Relaxed structures from a DFT study of Rh(111) under a methylated silica monolayer that faces it with 4 metal-bound oxygens per Si8O12 cell

They can include metastable forms and reference structures, such as a clean host or a free molecule. Learned potentials proposed many of the starting structures, and made any amorphous part.

A slab (C4H12O16Rh52Si8), relaxed in r2SCAN+rVV10 with the first 26 atoms held:
92
Lattice="9.3751 2.3197 0 -6.6965 6.9592 0 0 0 30" pbc="T T F"
Rh 0 0 7.5
Rh -1.339 2.32 7.5
Rh 1.339 2.32 7.5
Rh 4.018 2.32 7.5
Rh 6.697 2.32 7.5
Rh -2.679 4.639 7.5
Rh 0 4.639 7.5
Rh 2.679 4.639 7.5
Rh 5.357 4.639 7.5
Rh -4.018 6.959 7.5
Rh -1.339 6.959 7.5
Rh 1.339 6.959 7.5
Rh 4.018 6.959 7.5
Rh 0 1.546 9.687
Rh 2.679 1.546 9.687
Rh 5.357 1.546 9.687
Rh -1.339 3.866 9.687
Rh 1.339 3.866 9.687
Rh 4.018 3.866 9.687
Rh 6.697 3.866 9.687
Rh -5.357 6.186 9.687
Rh -2.679 6.186 9.687
Rh 0 6.186 9.687
Rh 2.679 6.186 9.687
Rh 5.357 6.186 9.687
Rh 1.339 8.506 9.687
Rh 1.338 0.772 11.813
Rh 8.025 3.089 11.816
Rh -1.335 5.414 11.822
Rh 1.334 5.413 11.821
Rh 4.044 5.407 11.848
Rh -2.677 7.732 11.817
Rh 2.671 7.732 11.816
Rh -2.676 3.12 11.854
Rh -0.006 3.074 11.904
Rh 2.672 3.121 11.856
Rh 5.336 3.079 11.856
Rh -4.037 5.426 11.889
Rh -0.001 7.728 11.931
Rh -1.313 2.327 14.02
Rh 1.311 2.326 14.007
Rh 4.017 2.33 14.007
Rh 6.691 2.29 14.013
Rh 9.361 2.318 13.973
Rh 0.013 4.614 14.006
Rh 2.685 4.639 13.995
Rh 5.357 4.65 13.999
Rh -2.664 4.661 14.025
Rh -1.312 6.944 14.036
Rh -4.067 6.952 13.967
Rh 1.316 6.974 14.027
Rh 4.027 6.974 13.998
O 6.722 3.848 15.529
O 2.73 6.19 15.537
O 2.582 1.531 15.555
O -2.238 5.951 15.673
O -0.197 4.753 16.895
Si 1.991 1.286 17.041
Si 6.709 3.369 17.078
Si -1.54 5.658 17.093
Si 3.078 5.929 17.101
O -5.526 6.846 17.117
O 7.903 2.329 17.35
O 4.679 5.808 17.272
O 5.287 2.66 17.388
O 0.912 2.422 17.463
O 2.374 4.563 17.599
O -1.116 7.037 17.827
Si 0.875 3.991 17.866
O 2.509 7.125 18.034
Si 2.564 8.746 18.035
O 3.194 1.244 18.122
O 6.883 4.636 18.076
O -2.594 4.924 18.082
Si 4.797 1.418 18.314
Si 5.902 5.913 18.338
C 0.415 4.2 19.638
C 0.049 0.087 19.765
H -0.19 1.152 19.811
H -0.558 3.751 19.848
H 0.367 5.26 19.898
C 5.162 1.725 20.093
C 5.266 5.927 20.066
H -5.628 6.914 20.135
H 6.221 1.948 20.241
H 4.62 5.064 20.244
H 1.158 3.724 20.283
H 4.676 6.827 20.251
H 2.052 8.834 20.438
H 4.584 2.571 20.47
H -1.784 7.809 20.696
H -3.295 3.58 20.793

A slab (C4H12O16Rh52Si8), relaxed in r2SCAN+rVV10 with the first 26 atoms held:
92
Lattice="9.3751 2.3197 0 -6.6965 6.9592 0 0 0 30" pbc="T T F"
Rh 0 0 7.5
Rh -1.339 2.32 7.5
Rh 1.339 2.32 7.5
Rh 4.018 2.32 7.5
Rh 6.697 2.32 7.5
Rh -2.679 4.639 7.5
Rh 0 4.639 7.5
Rh 2.679 4.639 7.5
Rh 5.357 4.639 7.5
Rh -4.018 6.959 7.5
Rh -1.339 6.959 7.5
Rh 1.339 6.959 7.5
Rh 4.018 6.959 7.5
Rh 0 1.546 9.687
Rh 2.679 1.546 9.687
Rh 5.357 1.546 9.687
Rh -1.339 3.866 9.687
Rh 1.339 3.866 9.687
Rh 4.018 3.866 9.687
Rh 6.697 3.866 9.687
Rh -5.357 6.186 9.687
Rh -2.679 6.186 9.687
Rh 0 6.186 9.687
Rh 2.679 6.186 9.687
Rh 5.357 6.186 9.687
Rh 1.339 8.506 9.687
Rh 1.336 0.772 11.819
Rh 2.676 3.095 11.814
Rh 8.034 3.088 11.822
Rh -1.358 5.394 11.848
Rh 1.344 5.419 11.814
Rh 4.021 5.426 11.814
Rh 0.003 7.737 11.823
Rh -2.657 3.079 11.857
Rh 0.022 3.101 11.891
Rh 5.346 3.111 11.904
Rh -4.02 5.44 11.857
Rh -2.652 7.724 11.852
Rh 2.674 7.735 11.93
Rh -1.33 2.297 14.025
Rh 4.039 2.341 13.998
Rh 6.668 2.32 14.009
Rh 1.357 2.372 13.982
Rh -2.673 4.637 14.002
Rh 0.005 4.627 13.993
Rh 5.348 4.617 14.023
Rh 2.686 4.653 13.967
Rh -4.008 6.96 14.006
Rh -1.346 6.955 13.998
Rh 1.362 6.965 14.028
Rh 3.997 6.98 14.009
Rh 2.648 9.26 14.036
O 2.743 1.598 15.539
O -0.016 6.107 15.541
O 5.322 6.209 15.553
O -0.422 1.278 15.667
O 6.896 2.391 16.882
Si 3.235 1.867 17.059
Si 8.295 3.21 17.084
Si -0.047 5.621 17.089
Si 4.857 6.564 17.064
O 3.498 3.436 17.347
O -4.481 5.846 17.283
O -2.064 8.06 17.313
O 1.159 4.601 17.423
O -1.425 4.831 17.393
O 3.352 6.05 17.359
Si -0.6 8.379 17.934
O -1.303 2.219 17.965
Si 2.685 4.699 17.962
O 0.119 6.922 18.049
O 2.559 9.204 17.962
O 2.118 1.348 18.116
O 5.823 5.858 18.162
Si -5.241 6.833 18.331
Si -1.94 3.638 18.374
H 5.582 3.216 19.504
C 6.018 2.219 19.592
C 2.729 4.698 19.803
H 7.02 2.322 20.015
C -1.521 3.997 20.131
C -5.041 6.277 20.074
H 2.359 3.748 20.197
H 3.747 4.846 20.169
H 2.103 5.502 20.199
H 3.908 7.601 20.214
H 5.412 1.634 20.287
H -0.438 3.952 20.273
H -1.856 4.992 20.427
H -3.987 6.235 20.354
H -1.979 3.268 20.802
H -5.547 6.96 20.76

A slab (C4H12O16Rh52Si8), relaxed in r2SCAN+rVV10 with the first 26 atoms held:
92
Lattice="9.3751 2.3197 0 -6.6965 6.9592 0 0 0 30" pbc="T T F"
Rh 0 0 7.5
Rh -1.339 2.32 7.5
Rh 1.339 2.32 7.5
Rh 4.018 2.32 7.5
Rh 6.697 2.32 7.5
Rh -2.679 4.639 7.5
Rh 0 4.639 7.5
Rh 2.679 4.639 7.5
Rh 5.357 4.639 7.5
Rh -4.018 6.959 7.5
Rh -1.339 6.959 7.5
Rh 1.339 6.959 7.5
Rh 4.018 6.959 7.5
Rh 0 1.546 9.687
Rh 2.679 1.546 9.687
Rh 5.357 1.546 9.687
Rh -1.339 3.866 9.687
Rh 1.339 3.866 9.687
Rh 4.018 3.866 9.687
Rh 6.697 3.866 9.687
Rh -5.357 6.186 9.687
Rh -2.679 6.186 9.687
Rh 0 6.186 9.687
Rh 2.679 6.186 9.687
Rh 5.357 6.186 9.687
Rh 1.339 8.506 9.687
Rh 1.321 0.755 11.848
Rh -2.681 3.092 11.819
Rh 2.682 3.097 11.823
Rh -1.342 5.414 11.814
Rh 4.016 5.408 11.822
Rh -2.674 7.738 11.814
Rh 0.003 7.746 11.814
Rh 0.027 3.084 11.852
Rh 5.353 3.096 11.93
Rh 8.033 3.12 11.857
Rh -3.996 5.421 11.89
Rh 1.328 5.431 11.904
Rh 2.701 7.719 11.857
Rh -1.329 2.321 14.006
Rh 1.333 2.315 13.997
Rh 4.041 2.325 14.028
Rh 6.675 2.34 14.009
Rh 2.65 4.64 14.009
Rh 5.327 4.62 14.035
Rh -2.661 4.692 13.982
Rh 0.021 4.661 13.998
Rh -4.013 6.947 13.993
Rh 1.33 6.936 14.023
Rh 4.027 6.936 14.025
Rh -6.691 6.956 14.002
Rh -1.332 6.973 13.967
O 2.662 1.468 15.541
O -1.275 3.917 15.539
O 1.303 8.527 15.554
O 4.939 5.918 15.666
O 2.882 4.714 16.881
Si 2.632 0.985 17.09
Si 7.538 1.922 17.066
Si -0.781 4.187 17.059
Si 4.283 5.532 17.082
O 0.619 3.423 17.309
O 7.577 3.523 17.286
O -0.52 5.756 17.347
O -2.859 6.923 17.423
O -5.442 7.155 17.396
O -0.664 8.369 17.364
Si 2.081 3.744 17.932
O 2.801 2.286 18.048
O 5.242 4.565 17.96
O 4.062 6.861 17.962
Si -1.333 7.018 17.964
O -1.894 3.665 18.119
O 1.809 8.173 18.162
Si 6.817 4.512 18.332
Si 3.42 8.278 18.375
H 1.571 5.544 19.499
C 2.001 4.544 19.589
C -1.292 7.011 19.805
H 3.001 4.641 20.018
C 7.01 3.955 20.076
C -5.534 6.313 20.132
H 6.576 2.962 20.214
H -1.66 6.059 20.195
H -0.275 7.161 20.175
H -1.922 7.812 20.202
H 1.387 3.964 20.281
H -4.45 6.283 20.269
H 0.813 0.342 20.436
H -1.311 1.586 20.357
H 6.508 4.642 20.76
H 3.397 7.892 20.801

A slab (C4H12O16Rh52Si8), relaxed in r2SCAN+rVV10 with the first 26 atoms held:
92
Lattice="9.3751 2.3197 0 -6.6965 6.9592 0 0 0 30" pbc="T T F"
Rh 0 0 7.5
Rh -1.339 2.32 7.5
Rh 1.339 2.32 7.5
Rh 4.018 2.32 7.5
Rh 6.697 2.32 7.5
Rh -2.679 4.639 7.5
Rh 0 4.639 7.5
Rh 2.679 4.639 7.5
Rh 5.357 4.639 7.5
Rh -4.018 6.959 7.5
Rh -1.339 6.959 7.5
Rh 1.339 6.959 7.5
Rh 4.018 6.959 7.5
Rh 0 1.546 9.687
Rh 2.679 1.546 9.687
Rh 5.357 1.546 9.687
Rh -1.339 3.866 9.687
Rh 1.339 3.866 9.687
Rh 4.018 3.866 9.687
Rh 6.697 3.866 9.687
Rh -5.357 6.186 9.687
Rh -2.679 6.186 9.687
Rh 0 6.186 9.687
Rh 2.679 6.186 9.687
Rh 5.357 6.186 9.687
Rh 1.339 8.506 9.687
Rh -2.673 3.102 11.814
Rh 0.002 3.108 11.816
Rh 8.032 3.093 11.821
Rh -4.013 5.421 11.819
Rh 4 5.397 11.85
Rh -2.679 7.73 11.818
Rh -0.001 7.731 11.816
Rh 1.321 0.792 11.897
Rh 2.7 3.081 11.857
Rh 5.381 3.105 11.889
Rh -1.339 5.418 11.929
Rh 1.336 5.438 11.863
Rh 2.706 7.725 11.853
Rh 0.025 0.022 14.012
Rh -1.335 2.33 13.971
Rh 1.329 2.303 14.015
Rh 4.027 2.307 14.018
Rh 6.711 2.37 13.982
Rh 2.686 4.637 14.008
Rh 5.365 4.633 13.999
Rh -2.656 4.656 14.023
Rh -0.021 4.657 14.019
Rh -1.37 6.939 14.033
Rh -4.042 6.97 13.987
Rh 1.353 6.958 14.002
Rh 4.017 6.964 14.001
O 5.384 6.172 15.526
O 1.404 8.486 15.538
O 4.994 1.301 15.643
O 1.258 3.807 15.582
O 2.774 0.894 17.026
Si 4.378 1.092 17.119
Si 0.682 3.63 17.093
Si 5.443 5.794 17.103
Si 1.738 8.296 17.112
O -0.744 4.379 17.204
O 6.309 4.437 17.3
O -6.113 6.426 17.441
O 0.455 2.073 17.467
O 1.614 6.732 17.504
O 3.965 5.518 17.66
Si 1.392 0.806 17.875
O -3.252 4.681 17.943
O -1.656 6.774 17.85
O 7.406 2.171 18.029
O 4.746 2.395 18.017
O 1.727 4.233 18.183
Si -1.726 5.2 18.199
Si 6.156 3.163 18.304
Si 2.506 5.652 18.329
C 1.75 0.788 19.683
H -4.332 6.881 19.942
H 2.292 1.692 19.972
C -1.258 4.95 19.964
C 6.193 3.702 20.067
C 2.688 6.125 20.101
H -1.205 3.887 20.21
H -0.28 5.387 20.168
H 3.381 6.966 20.185
H 0.829 0.738 20.267
H 7.183 4.077 20.332
H 5.47 4.499 20.254
H 1.738 6.43 20.543
H -1.984 5.417 20.633
H 5.958 2.869 20.732
H 3.086 5.298 20.693

A slab (C4H12O16Rh52Si8), relaxed in r2SCAN+rVV10 with the first 26 atoms held:
92
Lattice="9.3751 2.3197 0 -6.6965 6.9592 0 0 0 30" pbc="T T F"
Rh 0 0 7.5
Rh -1.339 2.32 7.5
Rh 1.339 2.32 7.5
Rh 4.018 2.32 7.5
Rh 6.697 2.32 7.5
Rh -2.679 4.639 7.5
Rh 0 4.639 7.5
Rh 2.679 4.639 7.5
Rh 5.357 4.639 7.5
Rh -4.018 6.959 7.5
Rh -1.339 6.959 7.5
Rh 1.339 6.959 7.5
Rh 4.018 6.959 7.5
Rh 0 1.546 9.687
Rh 2.679 1.546 9.687
Rh 5.357 1.546 9.687
Rh -1.339 3.866 9.687
Rh 1.339 3.866 9.687
Rh 4.018 3.866 9.687
Rh 6.697 3.866 9.687
Rh -5.357 6.186 9.687
Rh -2.679 6.186 9.687
Rh 0 6.186 9.687
Rh 2.679 6.186 9.687
Rh 5.357 6.186 9.687
Rh 1.339 8.506 9.687
Rh -2.676 3.094 11.814
Rh 0.003 3.086 11.814
Rh 2.681 3.088 11.823
Rh 8.046 3.083 11.815
Rh -4.017 5.416 11.819
Rh 1.333 5.438 11.848
Rh -2.682 7.736 11.822
Rh 1.344 0.776 11.93
Rh 5.379 3.094 11.904
Rh -1.343 5.39 11.891
Rh 3.997 5.394 11.852
Rh -0.023 7.72 11.857
Rh 2.704 7.721 11.857
Rh 0.029 0.008 14.01
Rh -1.331 2.307 13.967
Rh 1.333 2.297 14.028
Rh 4.033 2.344 14.009
Rh 6.682 2.339 14.023
Rh -2.642 4.599 13.983
Rh -0.013 4.642 13.993
Rh 2.678 4.647 13.997
Rh 5.366 4.611 13.999
Rh 4.014 6.95 14.007
Rh -4.019 6.995 14.036
Rh -1.363 6.963 14.025
Rh 1.334 6.956 14.002
O 1.28 3.92 15.54
O 5.37 6.104 15.54
O 1.377 8.526 15.554
O -2.7 6.686 15.667
O 3.984 2.107 16.889
Si 0.874 4.187 17.089
Si 5.355 5.542 17.06
Si -2.71 7.445 17.086
Si 1.91 8.747 17.068
O 6.581 4.531 17.35
O 3.993 4.713 17.311
O 3.275 7.911 17.29
O -0.459 1.027 17.367
O -0.613 3.651 17.42
O 0.876 5.775 17.395
Si 3.539 3.287 17.936
Si -1.294 2.284 17.964
O 1.916 3.391 18.048
O -1.453 6.964 17.971
O -4.031 7.097 17.957
O -3.916 4.448 18.119
O 0.808 8.265 18.159
Si -4.861 5.759 18.333
Si 0.097 6.815 18.376
H 5.346 2.833 19.514
C 4.265 2.961 19.598
C -1.317 2.254 19.806
H 3.846 2.048 20.026
C -5.437 5.87 20.078
C 0.203 6.274 20.133
H -0.308 2.392 20.202
H -1.953 3.052 20.196
H 7.673 3.62 20.175
H -6.087 6.737 20.216
H 4.065 3.784 20.287
H -0.364 5.35 20.273
H 1.235 6.082 20.431
H 3.377 7.297 20.361
H -4.591 5.97 20.761
H -0.213 7.028 20.804

A slab (C4H16O16Si8), relaxed in r2SCAN+rVV10 with the first 44 atoms held:
44
Lattice="9.3751 2.3197 0 -6.6965 6.9592 0 0 0 30" pbc="T T F"
Si -0.689 5.862 18.273
O 2.517 3.88 16.64
H 3.214 4.558 16.596
H 0.616 4.853 16.68
H 5.341 5.92 16.676
O -2.095 2.691 16.825
H -1.412 3.382 16.764
O 4.409 6.099 16.872
O -0.303 4.987 16.954
O 1.172 1.974 17.772
Si 2.481 2.905 17.938
O -5.522 6.233 17.854
O 5.886 3.199 18.018
O -0.736 7.453 17.987
O 3.706 1.87 18.119
Si 7.211 4.103 18.17
Si 3.973 6.973 18.175
O 8.408 3.051 18.432
Si 0.647 0.647 18.559
Si 5.251 1.826 18.609
O 2.52 6.419 18.619
O -2.162 5.367 18.719
O 2.38 3.83 19.282
O 4.959 6.687 19.433
O -2.266 2.785 19.457
O 0.299 5.503 19.515
Si -2.823 4.29 19.749
Si 1.911 5.341 19.68
C 1.172 0.665 20.33
H 2.262 0.668 20.405
C 5.37 1.787 20.451
H 0.794 1.554 20.84
H 6.413 1.856 20.771
H 4.82 2.622 20.891
H -5.893 6.741 20.857
H -1.736 7.817 20.856
C 2.395 5.672 21.421
C -2.511 4.711 21.51
H 3.477 5.607 21.538
H -1.439 4.769 21.705
H 2.078 6.67 21.731
H -2.959 5.673 21.766
H 1.932 4.946 22.092
H -2.937 3.955 22.172

A slab (C4H16O16Si8), relaxed in r2SCAN+rVV10 with the first 44 atoms held:
44
Lattice="9.3751 2.3197 0 -6.6965 6.9592 0 0 0 30" pbc="T T F"
Si 2.092 8.175 17.975
H 7.74 2.681 16.623
H -1.788 2.877 16.659
H -0.264 5.03 16.715
H -0.5 7.524 16.661
O 1.288 8.699 16.666
O -0.012 4.091 16.769
O 6.98 4.472 16.876
O -1.085 6.795 16.918
O 2.233 6.576 17.807
O 0.874 1.967 17.937
O 4.585 5.242 17.861
O -3.45 7.625 17.935
Si 0.748 3.566 18.105
Si 6.006 4.539 18.178
O -5.771 6.383 18.18
Si -2.043 6.885 18.232
O 2.257 4.078 18.364
Si 1.751 0.76 18.582
O 5.747 3.006 18.62
Si 3.122 5.436 18.557
O -2.337 5.358 18.674
O 1.225 8.56 19.306
O -2.621 2.923 19.438
O -0.162 3.963 19.403
O -1.255 7.568 19.48
Si 6.368 1.932 19.678
Si -1.735 4.258 19.716
C 3.344 5.834 20.347
C 1.88 0.944 20.414
H 3.871 6.784 20.464
H 2.362 1.89 20.673
H 2.378 5.916 20.85
H 0.889 0.929 20.874
H 3.931 5.063 20.852
H -4.224 7.097 20.854
C 6.283 2.498 21.424
C -1.91 4.767 21.473
H 6.853 3.418 21.557
H -1.403 5.717 21.649
H 5.25 2.691 21.72
H -2.962 4.884 21.741
H 6.691 1.741 22.095
H -1.475 4.019 22.138

A slab (C4H16O16Si8), relaxed in r2SCAN+rVV10 with the first 44 atoms held:
44
Lattice="9.3751 2.3197 0 -6.6965 6.9592 0 0 0 30" pbc="T T F"
Si 0.918 8.262 18.138
H 5.512 5.691 16.43
H 8.809 2.197 16.53
O 4.575 5.706 16.678
O 7.886 2.238 16.823
H 7.572 4.164 16.822
H 4.226 7.657 16.754
O -1.792 2.801 17.012
O -5.165 6.283 16.99
O 4.856 3.264 17.744
O 3.459 0.965 17.859
O 0.039 4.508 17.94
O 1.501 6.778 17.898
Si 4.258 4.748 17.963
O 2.678 4.535 18.175
Si -4.192 6.676 18.237
Si -0.867 3.214 18.287
O -0.65 8.066 18.432
Si 4.622 1.871 18.554
Si 1.31 5.31 18.571
O 0.098 1.99 18.721
O -3.279 5.41 18.661
O 4.91 5.426 19.295
O 1.634 8.955 19.425
O -5.098 7.026 19.543
O -1.824 3.499 19.576
Si -3.3 4.169 19.715
Si 0.138 0.744 19.771
C 4.204 2.172 20.327
H 3.265 2.723 20.416
C 1.123 5.428 20.404
H 0.245 6.023 20.667
H 4.988 2.752 20.818
H 0.995 4.437 20.848
H 4.086 1.227 20.864
H 2.001 5.894 20.855
C -0.027 1.272 21.523
C -3.578 4.689 21.456
H -4.547 5.178 21.562
H -0.959 1.818 21.674
H 0.801 1.922 21.813
H -2.807 5.39 21.781
H -3.554 3.826 22.124
H -0.023 0.407 22.189
